Relaxed structures: Si0.53125Ge0.46875/Si on Si0.53125Ge0.46875(001)

Each layer is strained to the substrate's lattice, and an alloy is one quasirandom cell.

A superlattice of the two layers (Ge21Si75), relaxed in r2SCAN:
96
Lattice="7.8263 0 0 0 7.8263 0 0 0 32.6256" pbc="T T T"
Ge 0.024 0.005 0.697
Ge 0.024 3.907 0.696
Si 3.889 3.918 0.688
Si 3.889 7.82 0.701
Si 1.988 3.913 2.075
Ge 5.836 3.913 2.089
Si 1.981 7.825 2.085
Ge 5.843 7.825 2.1
Si 1.992 1.96 3.414
Si 1.947 5.864 3.415
Si 5.836 1.961 3.475
Si 5.881 5.864 3.476
Ge 0.017 1.983 4.791
Si 3.897 1.958 4.817
Si 0.017 5.843 4.784
Ge 3.897 5.869 4.828
Si 3.883 0.03 6.182
Si 0.03 3.943 6.18
Si 3.884 3.883 6.182
Ge 0.031 7.794 6.181
Si 1.961 3.913 7.537
Ge 5.866 3.913 7.539
Si 1.986 0.001 7.56
Ge 5.838 0.001 7.563
Ge 1.938 1.962 8.934
Ge 2.001 5.865 8.933
Ge 5.888 1.963 8.996
Ge 5.826 5.864 8.996
Si 0.019 1.957 10.352
Ge 3.894 1.963 10.405
Ge 0.019 5.87 10.351
Si 3.893 5.864 10.404
Ge 0.035 0.031 11.757
Ge 0.035 3.883 11.759
Si 3.881 3.942 11.769
Si 3.881 7.797 11.758
Ge 5.842 -0.001 13.143
Ge 5.844 3.914 13.147
Si 1.985 -0.001 13.153
Si 1.982 3.914 13.158
Si 1.998 1.956 14.49
Si 5.833 1.956 14.526
Si 1.937 5.871 14.491
Si 5.892 5.871 14.526
Ge 0.009 1.956 15.855
Si 3.907 1.956 15.885
Si 0.009 5.871 15.866
Ge 3.908 5.87 15.875
Si 3.909 0.022 17.242
Si 0.005 3.935 17.228
Si 3.909 3.891 17.242
Si 0.005 7.805 17.229
Si 1.954 0 18.576
Si 5.873 0 18.567
Si 1.954 3.913 18.575
Si 5.873 3.913 18.566
Si 1.95 1.957 19.914
Si 5.877 1.957 19.908
Si 1.96 5.87 19.913
Si 5.867 5.87 19.907
Si 3.914 1.957 21.244
Si 7.825 5.87 21.247
Si 7.825 1.957 21.255
Si 3.914 5.87 21.252
Si 3.914 0.002 22.589
Si -0.001 3.915 22.589
Si 3.914 3.912 22.588
Si -0.001 7.825 22.589
Si 1.956 0 23.928
Si 5.87 0 23.928
Si 1.956 3.913 23.928
Si 5.87 3.913 23.928
Si 1.955 1.957 25.268
Si 5.871 1.957 25.266
Si 1.955 5.869 25.268
Si 5.87 5.869 25.266
Si 3.914 1.957 26.604
Si 7.824 1.957 26.609
Si 3.914 5.869 26.603
Si 7.824 5.869 26.61
Si 7.823 0.001 27.949
Si 3.915 3.914 27.941
Si 3.915 7.825 27.94
Si 7.823 3.912 27.952
Si 1.961 0 29.278
Si 5.864 0 29.289
Si 1.961 3.913 29.28
Si 5.863 3.913 29.291
Si 1.965 1.955 30.617
Si 5.858 1.955 30.632
Si 1.961 5.871 30.617
Si 5.863 5.871 30.632
Si 0.005 1.956 31.935
Si 0.005 5.87 31.945
Si 3.905 1.953 31.986
Si 3.905 5.872 31.976
